Relaxed structures from a DFT study of NbCl5 adsorbed on Si-terminated NbSi2(10-12)

They can include metastable forms and reference structures, such as a clean host or a free molecule. Learned potentials proposed many of the starting structures, and made any amorphous part.

A slab (Cl5Nb28Si60), relaxed in rev-vdW-DF2 with the first 45 atoms held:
93
Lattice="14.3393 0 0 -4.658 10.7008 0 0 0 25" pbc="T T F"
Si 10.837 1.617 6
Si 6.56 2.243 6.037
Si -0.275 5.184 6
Si 9.787 5.81 6.037
Si 2.952 8.751 6
Si -1.325 9.377 6.037
Si 13.782 0.504 6.487
Si 2.67 4.071 6.487
Si 5.897 7.638 6.487
Nb 8.364 0.541 6.881
Si 4.105 1.081 6.863
Nb 11.592 4.108 6.881
Si 7.332 4.648 6.863
Nb 0.479 7.674 6.881
Si 10.559 8.215 6.863
Nb 0.284 2.986 7.313
Nb 3.511 6.553 7.313
Nb 6.738 10.12 7.313
Nb 1.702 0.082 7.744
Nb 4.929 3.648 7.744
Nb 8.156 7.215 7.744
Si 9.119 3.031 7.763
Si -1.993 6.598 7.763
Si 1.234 10.165 7.763
Si 12.238 1.901 8.138
Si 1.126 5.468 8.138
Si 4.353 9.035 8.138
Si 6.803 2.023 8.588
Si 2.526 2.649 8.626
Si 10.03 5.59 8.588
Si 5.753 6.216 8.626
Si -1.082 9.157 8.588
Si 8.981 9.783 8.626
Si 9.748 0.911 9.076
Si -1.364 4.478 9.076
Si 1.863 8.045 9.076
Nb 4.331 0.947 9.47
Si 0.071 1.487 9.451
Nb 7.558 4.514 9.47
Si 3.298 5.054 9.451
Nb 10.785 8.081 9.47
Si 6.525 8.621 9.451
Nb 10.589 3.393 9.901
Nb -0.523 6.96 9.901
Nb 2.704 10.526 9.901
Nb 12.013 0.491 10.309
Nb 0.884 4.063 10.305
Nb 4.119 7.626 10.294
Si -2.793 10.557 10.323
Si 5.106 3.423 10.353
Si 8.34 6.992 10.37
Si 8.217 2.292 10.716
Si 11.441 5.877 10.739
Si 0.332 9.436 10.701
Si 2.716 2.415 11.214
Si 12.827 3.075 11.156
Si 1.72 6.635 11.173
Si 9.169 9.522 11.247
Si 4.934 10.207 11.168
Si 5.907 5.96 11.25
Si 5.705 1.34 11.731
Si 8.983 4.823 11.706
Si -2.168 8.438 11.7
Nb 0.307 1.388 12.007
Nb 3.513 4.94 12.036
Nb 6.742 8.564 11.972
Si 10.49 1.877 12.165
Si -0.637 5.431 12.189
Si 2.545 9.016 12.177
Nb 3.376 0.197 12.411
Nb 6.603 3.755 12.541
Nb 9.799 7.311 12.588
Nb 7.965 0.822 12.82
Si 1.161 3.806 12.94
Si 4.311 7.364 12.915
Nb 0.09 8.019 12.861
Si 12.261 0.181 12.968
Nb 11.211 4.472 12.957
Si -3.626 9.864 13.111
Si 4.108 2.653 13.195
Si 7.262 6.438 13.215
Si 12.859 2.525 13.516
Si 8.972 3.008 13.647
Si 1.718 6.183 13.584
Si -2.08 6.865 13.582
Si 4.886 9.672 13.569
Si 1.056 10.413 13.613
Nb 8.659 5.144 14.983
Cl 6.531 3.648 15.107
Cl 9.704 7.451 15.162
Cl 6.572 6.73 15.315
Cl 11.046 4.614 15.477
Cl 8.511 5.029 17.335

A slab (Cl5Nb28Si60), relaxed in rev-vdW-DF2 with the first 45 atoms held:
93
Lattice="14.3393 0 0 -4.658 10.7008 0 0 0 25" pbc="T T F"
Si 10.837 1.617 6
Si 6.56 2.243 6.037
Si -0.275 5.184 6
Si 9.787 5.81 6.037
Si 2.952 8.751 6
Si -1.325 9.377 6.037
Si 13.782 0.504 6.487
Si 2.67 4.071 6.487
Si 5.897 7.638 6.487
Nb 8.364 0.541 6.881
Si 4.105 1.081 6.863
Nb 11.592 4.108 6.881
Si 7.332 4.648 6.863
Nb 0.479 7.674 6.881
Si 10.559 8.215 6.863
Nb 0.284 2.986 7.313
Nb 3.511 6.553 7.313
Nb 6.738 10.12 7.313
Nb 1.702 0.082 7.744
Nb 4.929 3.648 7.744
Nb 8.156 7.215 7.744
Si 9.119 3.031 7.763
Si -1.993 6.598 7.763
Si 1.234 10.165 7.763
Si 12.238 1.901 8.138
Si 1.126 5.468 8.138
Si 4.353 9.035 8.138
Si 6.803 2.023 8.588
Si 2.526 2.649 8.626
Si 10.03 5.59 8.588
Si 5.753 6.216 8.626
Si -1.082 9.157 8.588
Si 8.981 9.783 8.626
Si 9.748 0.911 9.076
Si -1.364 4.478 9.076
Si 1.863 8.045 9.076
Nb 4.331 0.947 9.47
Si 0.071 1.487 9.451
Nb 7.558 4.514 9.47
Si 3.298 5.054 9.451
Nb 10.785 8.081 9.47
Si 6.525 8.621 9.451
Nb 10.589 3.393 9.901
Nb -0.523 6.96 9.901
Nb 2.704 10.526 9.901
Nb 12 0.496 10.318
Si 5.097 3.428 10.309
Nb 0.896 4.089 10.333
Si 8.312 6.995 10.309
Nb 4.118 7.636 10.313
Si -2.804 10.559 10.311
Si 8.223 2.315 10.728
Si 11.45 5.87 10.71
Si 0.338 9.432 10.74
Si 4.944 10.171 11.135
Si 2.719 2.445 11.248
Si 12.841 3.058 11.167
Si 5.95 6.004 11.245
Si 1.742 6.654 11.151
Si 9.181 9.571 11.252
Si 5.756 1.331 11.7
Si 8.938 4.905 11.687
Si -2.151 8.472 11.703
Nb 3.558 4.962 12.021
Nb 6.761 8.506 12.028
Nb 0.314 1.378 12.055
Si 10.449 1.909 12.218
Si -0.635 5.443 12.226
Si 2.551 8.999 12.152
Nb 3.347 0.233 12.391
Nb 6.588 3.786 12.394
Nb 9.811 7.345 12.387
Si 12.294 0.299 12.944
Nb 8.02 0.867 12.913
Nb 11.183 4.441 12.867
Nb 0.122 7.99 12.937
Si 1.18 3.807 12.958
Si 4.375 7.46 12.954
Si 4.209 2.657 13.182
Si 7.412 6.209 13.198
Si -3.681 9.77 13.205
Si -2.244 6.812 13.52
Si 12.9 2.715 13.583
Si 8.911 3.352 13.591
Si 1.875 6.143 13.623
Si 5.342 10.033 13.632
Si 0.877 10.471 13.618
Nb 2.521 9.07 14.988
Cl 7.644 0.851 15.403
Cl 0.13 8.315 15.421
Cl 2.597 6.381 15.666
Cl 5.169 9.269 15.677
Cl 2.461 9.12 17.377

A slab (Cl5Nb28Si60), relaxed in rev-vdW-DF2 with the first 45 atoms held:
93
Lattice="14.3393 0 0 -4.658 10.7008 0 0 0 25" pbc="T T F"
Si 10.837 1.617 6
Si 6.56 2.243 6.037
Si -0.275 5.184 6
Si 9.787 5.81 6.037
Si 2.952 8.751 6
Si -1.325 9.377 6.037
Si 13.782 0.504 6.487
Si 2.67 4.071 6.487
Si 5.897 7.638 6.487
Nb 8.364 0.541 6.881
Si 4.105 1.081 6.863
Nb 11.592 4.108 6.881
Si 7.332 4.648 6.863
Nb 0.479 7.674 6.881
Si 10.559 8.215 6.863
Nb 0.284 2.986 7.313
Nb 3.511 6.553 7.313
Nb 6.738 10.12 7.313
Nb 1.702 0.082 7.744
Nb 4.929 3.648 7.744
Nb 8.156 7.215 7.744
Si 9.119 3.031 7.763
Si -1.993 6.598 7.763
Si 1.234 10.165 7.763
Si 12.238 1.901 8.138
Si 1.126 5.468 8.138
Si 4.353 9.035 8.138
Si 6.803 2.023 8.588
Si 2.526 2.649 8.626
Si 10.03 5.59 8.588
Si 5.753 6.216 8.626
Si -1.082 9.157 8.588
Si 8.981 9.783 8.626
Si 9.748 0.911 9.076
Si -1.364 4.478 9.076
Si 1.863 8.045 9.076
Nb 4.331 0.947 9.47
Si 0.071 1.487 9.451
Nb 7.558 4.514 9.47
Si 3.298 5.054 9.451
Nb 10.785 8.081 9.47
Si 6.525 8.621 9.451
Nb 10.589 3.393 9.901
Nb -0.523 6.96 9.901
Nb 2.704 10.526 9.901
Si 5.097 3.43 10.314
Si 8.284 6.975 10.318
Nb 4.114 7.628 10.323
Si -2.81 10.559 10.317
Nb 12.006 0.536 10.421
Nb 0.905 4.071 10.442
Si 8.18 2.304 10.705
Si 11.434 5.873 10.745
Si 0.334 9.442 10.717
Si 2.862 2.415 11.049
Si 9.249 9.534 11.105
Si 12.886 3.16 11.213
Si 5.954 5.985 11.232
Si 1.749 6.729 11.229
Si 4.968 10.222 11.22
Si 5.705 1.315 11.662
Si 8.952 4.897 11.734
Si -2.137 8.476 11.666
Nb 0.333 1.31 11.971
Nb 3.546 4.919 12.045
Nb 6.739 8.471 12.034
Si 10.28 1.882 12.116
Si -0.759 5.45 12.126
Si 2.558 9.053 12.185
Nb 3.288 0.265 12.439
Nb 6.573 3.765 12.411
Nb 9.752 7.363 12.398
Nb 7.919 0.878 12.885
Nb 0.074 8.07 12.913
Nb 11.217 4.471 12.996
Si 4.419 7.284 12.977
Si 12.384 1.91 13.189
Si 1.861 3.003 13.186
Si 7.373 6.175 13.224
Si -3.721 9.766 13.244
Si 8.168 10.31 13.178
Si 4.293 2.618 13.296
Si 1.434 5.584 13.309
Si 8.849 3.268 13.583
Si 4.788 9.618 13.589
Si 0.961 10.506 13.587
Si -2.407 7.002 13.663
Nb -0.566 5.654 14.923
Cl 0.566 3.319 15.103
Cl 0.94 7.703 15.215
Cl 11.768 4.154 15.416
Cl -2.275 7.555 15.797
Cl -0.169 5.476 17.273

A slab (Cl5Nb28Si60), relaxed in rev-vdW-DF2 with the first 45 atoms held:
93
Lattice="14.3393 0 0 -4.658 10.7008 0 0 0 25" pbc="T T F"
Si 10.837 1.617 6
Si 6.56 2.243 6.037
Si -0.275 5.184 6
Si 9.787 5.81 6.037
Si 2.952 8.751 6
Si -1.325 9.377 6.037
Si 13.782 0.504 6.487
Si 2.67 4.071 6.487
Si 5.897 7.638 6.487
Nb 8.364 0.541 6.881
Si 4.105 1.081 6.863
Nb 11.592 4.108 6.881
Si 7.332 4.648 6.863
Nb 0.479 7.674 6.881
Si 10.559 8.215 6.863
Nb 0.284 2.986 7.313
Nb 3.511 6.553 7.313
Nb 6.738 10.12 7.313
Nb 1.702 0.082 7.744
Nb 4.929 3.648 7.744
Nb 8.156 7.215 7.744
Si 9.119 3.031 7.763
Si -1.993 6.598 7.763
Si 1.234 10.165 7.763
Si 12.238 1.901 8.138
Si 1.126 5.468 8.138
Si 4.353 9.035 8.138
Si 6.803 2.023 8.588
Si 2.526 2.649 8.626
Si 10.03 5.59 8.588
Si 5.753 6.216 8.626
Si -1.082 9.157 8.588
Si 8.981 9.783 8.626
Si 9.748 0.911 9.076
Si -1.364 4.478 9.076
Si 1.863 8.045 9.076
Nb 4.331 0.947 9.47
Si 0.071 1.487 9.451
Nb 7.558 4.514 9.47
Si 3.298 5.054 9.451
Nb 10.785 8.081 9.47
Si 6.525 8.621 9.451
Nb 10.589 3.393 9.901
Nb -0.523 6.96 9.901
Nb 2.704 10.526 9.901
Nb 12.003 0.502 10.312
Si 5.081 3.425 10.31
Nb 0.887 4.064 10.319
Si 8.324 6.995 10.308
Nb 4.123 7.656 10.332
Si -2.8 10.563 10.309
Si 8.222 2.298 10.739
Si 11.449 5.882 10.728
Si 0.337 9.436 10.71
Si 12.829 3.039 11.135
Si 5.945 6.013 11.248
Si 1.729 6.626 11.167
Si 9.177 9.572 11.245
Si 4.968 10.221 11.15
Si 2.727 2.437 11.251
Si 5.733 1.338 11.703
Si 8.982 4.897 11.701
Si -2.175 8.472 11.688
Nb 0.306 1.373 12.028
Nb 6.785 8.53 12.019
Nb 3.542 4.946 12.055
Si 10.435 1.866 12.151
Si -0.663 5.477 12.219
Si 2.593 9.011 12.227
Nb 3.356 0.211 12.388
Nb 6.574 3.8 12.39
Nb 9.815 7.354 12.394
Nb 8.007 0.857 12.937
Si 1.186 3.866 12.945
Nb 11.245 4.434 12.913
Nb 0.069 8.008 12.868
Si 12.259 0.328 12.953
Si 4.406 7.377 12.957
Si 4.203 2.637 13.206
Si 7.435 6.224 13.182
Si -3.7 9.776 13.198
Si 0.984 10.378 13.52
Si -1.11 2.905 13.631
Si 8.76 3.338 13.62
Si 1.79 6.285 13.583
Si -2.203 6.918 13.591
Si 5.11 9.718 13.622
Nb 10.406 1.933 14.987
Cl 8.013 1.183 15.422
Cl 10.872 4.415 15.403
Cl 13.053 2.132 15.673
Cl 5.822 9.942 15.671
Cl 10.344 1.987 17.377

A slab (Cl5Nb28Si60), relaxed in rev-vdW-DF2 with the first 45 atoms held:
93
Lattice="14.3393 0 0 -4.658 10.7008 0 0 0 25" pbc="T T F"
Si 10.837 1.617 6
Si 6.56 2.243 6.037
Si -0.275 5.184 6
Si 9.787 5.81 6.037
Si 2.952 8.751 6
Si -1.325 9.377 6.037
Si 13.782 0.504 6.487
Si 2.67 4.071 6.487
Si 5.897 7.638 6.487
Nb 8.364 0.541 6.881
Si 4.105 1.081 6.863
Nb 11.592 4.108 6.881
Si 7.332 4.648 6.863
Nb 0.479 7.674 6.881
Si 10.559 8.215 6.863
Nb 0.284 2.986 7.313
Nb 3.511 6.553 7.313
Nb 6.738 10.12 7.313
Nb 1.702 0.082 7.744
Nb 4.929 3.648 7.744
Nb 8.156 7.215 7.744
Si 9.119 3.031 7.763
Si -1.993 6.598 7.763
Si 1.234 10.165 7.763
Si 12.238 1.901 8.138
Si 1.126 5.468 8.138
Si 4.353 9.035 8.138
Si 6.803 2.023 8.588
Si 2.526 2.649 8.626
Si 10.03 5.59 8.588
Si 5.753 6.216 8.626
Si -1.082 9.157 8.588
Si 8.981 9.783 8.626
Si 9.748 0.911 9.076
Si -1.364 4.478 9.076
Si 1.863 8.045 9.076
Nb 4.331 0.947 9.47
Si 0.071 1.487 9.451
Nb 7.558 4.514 9.47
Si 3.298 5.054 9.451
Nb 10.785 8.081 9.47
Si 6.525 8.621 9.451
Nb 10.589 3.393 9.901
Nb -0.523 6.96 9.901
Nb 2.704 10.526 9.901
Nb 12.013 0.491 10.308
Nb 0.885 4.064 10.305
Nb 4.12 7.627 10.295
Si -2.793 10.557 10.323
Si 5.106 3.424 10.353
Si 8.34 6.991 10.371
Si 8.217 2.292 10.716
Si 11.441 5.877 10.739
Si 0.332 9.437 10.701
Si 2.716 2.416 11.214
Si 12.828 3.075 11.155
Si 5.908 5.96 11.249
Si 1.721 6.636 11.173
Si 9.169 9.522 11.248
Si 4.934 10.208 11.168
Si 5.705 1.339 11.731
Si 8.983 4.824 11.707
Si -2.169 8.438 11.7
Nb 0.307 1.389 12.008
Nb 3.513 4.941 12.037
Nb 6.742 8.564 11.971
Si 10.491 1.877 12.165
Si -0.637 5.432 12.189
Si 2.545 9.015 12.177
Nb 3.376 0.198 12.411
Nb 6.603 3.754 12.541
Nb 9.799 7.31 12.589
Nb 7.965 0.821 12.82
Si 1.161 3.807 12.939
Si 4.315 7.364 12.917
Nb 0.089 8.019 12.861
Si 12.262 0.181 12.967
Nb 11.212 4.473 12.958
Si -3.624 9.864 13.112
Si 4.107 2.654 13.195
Si 7.258 6.441 13.217
Si 12.861 2.526 13.515
Si 8.972 3.006 13.648
Si 1.717 6.184 13.584
Si -2.08 6.865 13.581
Si 4.885 9.671 13.569
Si 1.057 10.411 13.613
Nb 8.657 5.143 14.981
Cl 6.531 3.646 15.104
Cl 9.701 7.451 15.162
Cl 6.571 6.726 15.316
Cl 11.046 4.613 15.477
Cl 8.51 5.024 17.332
